Relaxed crystal structures

LiFe2O2(BO3) (P2/m), relaxed in r2SCAN+U:
{"group": "P2/m", "cell": {"a": 10.636, "b": 3.001, "c": 5.309, "beta": 94.86}, "sites": [["Li", "1f", 0, 0.5, 0.5], ["Li", "1g", 0.5, 0, 0.5], ["Fe", "1a", 0, 0, 0], ["Fe", "1d", 0.5, 0, 0], ["Fe", "2n", 0.2761, 0.5, 0.2319], ["B", "2m", 0.2289, 0, 0.7115], ["O", "2m", 0.1033, 0, 0.6964], ["O", "2m", 0.2958, 0, 0.4948], ["O", "2m", 0.3013, 0, 0.9458], ["O", "2n", 0.1023, 0.5, 0.1678], ["O", "2n", 0.4647, 0.5, 0.2336]]}

LiFe(AsO4)Cl (P21/m), relaxed in r2SCAN+U:
{"group": "P2_1/m", "cell": {"a": 4.991, "b": 6.553, "c": 6.604, "beta": 90.55}, "sites": [["Li", "2a", 0, 0, 0], ["Fe", "2e", 0.3522, 0.25, 0.258], ["As", "2e", 0.494, 0.25, 0.7611], ["O", "2e", 0.2617, 0.25, 0.9476], ["O", "2e", 0.3222, 0.25, 0.5424], ["O", "4f", 0.3035, 0.5449, 0.2154], ["Cl", "2e", 0.8223, 0.25, 0.2555]]}

MnFeO4 (Pmn21), relaxed in r2SCAN+U:
{"group": "Pmn2_1", "cell": {"a": 2.853, "b": 9.464, "c": 4.599}, "sites": [["Fe", "2a", 0, 0.8814, 0.985], ["Mn", "2a", 0, 0.3892, 0.422], ["O", "2a", 0, 0.532, 0.1378], ["O", "2a", 0, 0.0306, 0.2958], ["O", "2a", 0, 0.7043, 0.7379], ["O", "2a", 0, 0.2198, 0.6639]]}

LiMnFeO4 (Pmn21), relaxed in r2SCAN+U:
{"group": "Pmn2_1", "cell": {"a": 2.894, "b": 9.472, "c": 4.936}, "sites": [["Li", "2a", 0, 0.234, 0.06], ["Fe", "2a", 0, 0.8951, 1.011], ["Mn", "2a", 0, 0.3912, 0.4976], ["O", "2a", 0, 0.5327, 0.2003], ["O", "2a", 0, 0.0485, 0.2599], ["O", "2a", 0, 0.6949, 0.7991], ["O", "2a", 0, 0.2226, 0.6933]]}

Li2Mn3Fe2O10 (Cm), relaxed in r2SCAN+U:
{"group": "Cm", "cell": {"a": 23.236, "b": 2.895, "c": 5.029, "beta": 85.38}, "sites": [["Li", "2a", 0.6144, 0, 0], ["Li", "2a", 0.8519, 0, 0.5418], ["Fe", "2a", 0.5322, 0, 0.6384], ["Fe", "2a", 0.9534, 0, 0.1676], ["Mn", "2a", 0.1496, 0, 0.5167], ["Mn", "2a", 0.7374, 0, 0.9758], ["Mn", "2a", 0.3419, 0, 0.0593], ["O", "2a", -0.0021, 0, 0.4623], ["O", "2a", 0.0903, 0, 0.7818], ["O", "2a", 0.6105, 0, 0.3715], ["O", "2a", 0.6872, 0, 0.6893], ["O", "2a", 0.1975, 0, 0.154], ["O", "2a", 0.2823, 0, 0.8094], ["O", "2a", 0.7957, 0, 0.2217], ["O", "2a", 0.8814, 0, 0.8911], ["O", "2a", 0.3923, 0, 0.3209], ["O", "2a", 0.4902, 0, 0.9726]]}

Li2Mn3Fe2O10 (Cm), relaxed in r2SCAN+U:
{"group": "Cm", "cell": {"a": 23.117, "b": 2.889, "c": 4.752, "beta": 90.84}, "sites": [["Li", "2a", 0.6172, 0, 0], ["Li", "2a", 0.9384, 0, 0.5773], ["Fe", "2a", 0.5369, 0, 0.5793], ["Fe", "2a", 0.9386, 0, 0.0815], ["Mn", "2a", 0.1544, 0, 0.5524], ["Mn", "2a", 0.7471, 0, 0.0646], ["Mn", "2a", 0.3369, 0, 0.5679], ["O", "2a", 0.0045, 0, 0.3543], ["O", "2a", 0.0879, 0, 0.7831], ["O", "2a", 0.6163, 0, 0.3745], ["O", "2a", 0.6871, 0, 0.7657], ["O", "2a", 0.2078, 0, 0.2425], ["O", "2a", 0.2812, 0, 0.8755], ["O", "2a", 0.8005, 0, 0.3712], ["O", "2a", 0.8708, 0, 0.7675], ["O", "2a", 0.4009, 0, 0.3189], ["O", "2a", 0.4722, 0, 0.8452]]}

LiFeCrO4 (Pmn21), relaxed in r2SCAN+U:
{"group": "Pmn2_1", "cell": {"a": 2.929, "b": 9.455, "c": 4.932}, "sites": [["Li", "2a", 0, 0.7397, 0.5], ["Fe", "2a", 0, 0.8954, 0.047], ["Cr", "2a", 0, 0.3927, 0.5493], ["O", "2a", 0, 0.5351, 0.2716], ["O", "2a", 0, 0.0363, 0.3299], ["O", "2a", 0, 0.6954, 0.8611], ["O", "2a", 0, 0.2201, 0.7546]]}
